Relaxed structures: P6/mmm ThIr5(0001) on I41/amd TaBO4(110)

1 cell of ThIr5(0001) on 1 of TaBO4(110), with [2-1-10] along [1-1-1]; the film is strained by +3.9% and −4.1% in the plane and +0.4% along its normal. The learned potential PET-MAD placed the film on the substrate, for up to three pairs of terminations. DFT then relaxed up to 6 Å on each side of the interface, with the rest of the substrate held and the rest of the film rigid, and the same atoms of each slab alone.

The interface (8 B, 15 Ir, 32 O, 8 Ta and 3 Th atoms), relaxed in r2SCAN+rVV10:
66
Lattice="5.1734 0 0 -2.2643 4.6516 0 0 0 43.2" pbc="T T F"
O 3.895 1.042 6.865
O -0.968 3.603 6.854
B -1.131 2.325 7.592
Ta 2.587 0 7.848
O 2.8 2.049 8.479
O 0.099 2.61 8.493
O 1.189 0.375 9.19
O 1.716 4.28 9.196
Ta 1.455 2.328 9.945
B -0.001 0.002 9.981
O 3.062 3.428 10.747
O -0.147 1.224 10.753
O 2.436 1.226 11.359
O 0.475 3.426 11.361
B 2.587 0 12.146
Ta -1.132 2.326 12.146
O 3.762 0.398 12.932
O -0.853 4.253 12.932
O 0.279 1.927 13.554
O 2.63 2.724 13.554
Ta 0 0 14.339
B 1.455 2.326 14.339
O 1.611 1.095 15.125
O 1.298 3.557 15.125
O 4.198 1.095 15.747
O -1.288 3.557 15.747
Ta 2.587 0 16.532
B -1.132 2.326 16.532
O 2.866 1.927 17.318
O 0.043 2.724 17.318
O 1.175 0.398 17.94
O 1.734 4.253 17.94
B 0 0 18.726
Ta 1.455 2.326 18.726
O -0.156 1.226 19.514
O 3.065 3.426 19.514
O 2.432 1.224 20.13
O 0.477 3.428 20.13
B 2.587 0 20.92
Ta -1.132 2.326 20.917
O 3.749 0.395 21.72
O -0.839 4.256 21.718
O 0.264 1.968 22.329
O 2.648 2.683 22.331
Ta 0 0 23.084
B 1.457 2.322 23.1
O 1.527 1.108 23.943
O 1.391 3.535 23.95
Ir -0.12 1.394 25.491
Ir 3.008 3.256 25.504
Th 2.577 0.001 25.839
Ir 3.986 2.241 27.648
Ir 1.415 2.381 27.679
Ir 0.068 0.003 27.784
Ir 0.097 1.631 29.864
Ir 2.741 3.05 29.855
Th 2.562 0.003 29.983
Ir 3.835 2.049 32.031
Ir 1.297 2.524 32.063
Ir -2.068 4.624 32.064
Ir 0.034 1.564 34.192
Ir 2.8 3.067 34.194
Th 0.287 4.626 34.363
Ir 1.409 2.345 36.273
Ir -2.24 4.646 36.269
Ir 3.983 2.276 36.376

The slab of I41/amd TaBO4(110) alone (8 B, 32 O and 8 Ta atoms), relaxed in r2SCAN+rVV10:
48
Lattice="5.1734 0 0 -2.2643 4.6516 0 0 0 32" pbc="T T F"
O 3.895 1.042 7.13
O -0.968 3.603 7.119
B -1.131 2.325 7.857
Ta 2.587 0 8.113
O 2.8 2.049 8.744
O 0.099 2.61 8.758
O 1.189 0.375 9.454
O 1.716 4.28 9.461
B -0.001 0.002 10.245
Ta 1.455 2.328 10.21
O -0.147 1.224 11.018
O 3.062 3.428 11.012
O 2.436 1.226 11.623
O 0.475 3.426 11.626
B 2.587 0 12.411
Ta -1.132 2.326 12.411
O 3.762 0.398 13.196
O -0.853 4.253 13.196
O 0.279 1.927 13.819
O 2.63 2.724 13.819
Ta 0 0 14.604
B 1.455 2.326 14.604
O 1.611 1.095 15.389
O 1.298 3.557 15.389
O 4.198 1.095 16.012
O -1.288 3.557 16.012
Ta 2.587 0 16.797
B -1.132 2.326 16.797
O 2.866 1.927 17.582
O 0.043 2.724 17.582
O 1.175 0.398 18.205
O 1.734 4.253 18.205
B 0 0 18.99
Ta 1.455 2.326 18.99
O -0.157 1.23 19.788
O 3.07 3.414 19.764
O 2.419 1.243 20.418
O 0.508 3.414 20.392
Ta -1.133 2.336 21.182
B 0.304 4.638 21.193
O -0.874 4.213 21.904
O 3.713 0.431 22.007
O 0.241 2.024 22.668
O 2.6 2.718 22.768
B 1.526 1.964 23.256
Ta 5.112 0.029 23.422
O 1.546 0.966 24.149
O 1.921 4.36 24.831

The strained slab of P6/mmm ThIr5(0001) alone (15 Ir and 3 Th atoms), relaxed in r2SCAN+rVV10:
18
Lattice="5.1734 0 0 -2.2643 4.6516 0 0 0 24" pbc="T T F"
Ir 0.063 2.044 6.592
Ir 2.705 2.75 6.589
Th 2.538 0.058 6.947
Ir 0.053 0.019 8.659
Ir 3.9 2.21 8.828
Ir 1.34 2.495 8.901
Ir 0.051 1.473 10.925
Ir 2.819 3.247 10.938
Th 2.545 0.049 11.041
Ir 0.192 0.005 13.131
Ir 3.83 2.082 13.098
Ir 1.292 2.556 13.13
Ir 0.029 1.596 15.26
Ir 2.795 3.099 15.261
Th 2.546 0.007 15.431
Ir 0.019 0.027 17.337
Ir 1.404 2.378 17.341
Ir 3.978 2.308 17.443

The interface (8 B, 15 Ir, 32 O, 8 Ta and 3 Th atoms), relaxed in r2SCAN+rVV10:
66
Lattice="5.1734 0 0 -2.2643 4.6516 0 0 0 43.2" pbc="T T F"
O 3.895 1.042 6.763
O -0.968 3.603 6.752
B -1.131 2.325 7.49
Ta 2.587 0 7.746
O 2.8 2.049 8.377
O 0.099 2.61 8.391
O 1.189 0.375 9.088
O 1.716 4.28 9.094
Ta 1.455 2.328 9.843
B -0.001 0.002 9.879
O 3.062 3.428 10.645
O -0.147 1.224 10.651
O 2.436 1.226 11.257
O 0.475 3.426 11.259
B 2.587 0 12.044
Ta -1.132 2.326 12.044
O 3.762 0.398 12.829
O -0.853 4.253 12.829
O 0.279 1.927 13.452
O 2.63 2.724 13.452
Ta 0 0 14.237
B 1.455 2.326 14.237
O 1.611 1.095 15.023
O 1.298 3.557 15.023
O 4.198 1.095 15.645
O -1.288 3.557 15.645
Ta 2.587 0 16.43
B -1.132 2.326 16.43
O 2.866 1.927 17.216
O 0.043 2.724 17.216
O 1.175 0.398 17.838
O 1.734 4.253 17.838
B 0 0 18.624
Ta 1.455 2.326 18.624
O -0.159 1.232 19.399
O 3.06 3.429 19.417
O 0.476 3.428 20.027
O 2.417 1.23 20.05
Ta 4.042 2.321 20.812
B 0.335 4.647 20.829
O 3.787 0.394 21.584
O -0.816 4.233 21.64
O 0.271 1.924 22.2
O 2.688 2.681 22.284
B 1.439 2.345 23.004
Ta -2.241 4.649 22.993
O 1.265 3.633 23.686
O 1.53 1.143 23.844
Ir 0.269 1.111 25.49
Ir -1.307 3.175 25.575
Ir 1.347 3.591 25.707
Th 2.623 1.183 27.712
Ir 0.07 2.695 27.728
Ir 2.859 4.288 27.694
Ir 0.135 1.166 29.837
Ir -1.187 3.388 29.894
Ir 1.415 3.608 29.869
Th 2.615 1.165 31.858
Ir 0.105 2.678 32.075
Ir 2.866 4.351 32.076
Ir 1.359 3.711 34.136
Ir -1.268 3.272 34.187
Ir 0.219 1.167 34.288
Th 2.625 1.183 36.057
Ir 0.13 3.13 36.423
Ir 2.743 3.904 36.439

The strained slab of P6/mmm ThIr5(0001) alone (15 Ir and 3 Th atoms), relaxed in r2SCAN+rVV10:
18
Lattice="5.1734 0 0 -2.2643 4.6516 0 0 0 24" pbc="T T F"
Ir 1.495 3.409 6.61
Ir -1.124 3.504 6.554
Ir 0.107 1.185 6.704
Th 2.62 1.149 8.48
Ir 0.076 2.824 8.75
Ir 2.839 4.138 8.739
Ir 0.086 1.117 10.792
Ir -1.238 3.304 10.937
Ir 1.394 3.538 10.911
Th 2.596 1.122 12.862
Ir 0.086 2.634 13.079
Ir 2.847 4.308 13.08
Ir 1.34 3.667 15.14
Ir -1.287 3.229 15.191
Ir 0.2 1.124 15.293
Th 2.606 1.139 17.062
Ir 0.111 3.086 17.427
Ir 2.724 3.861 17.443
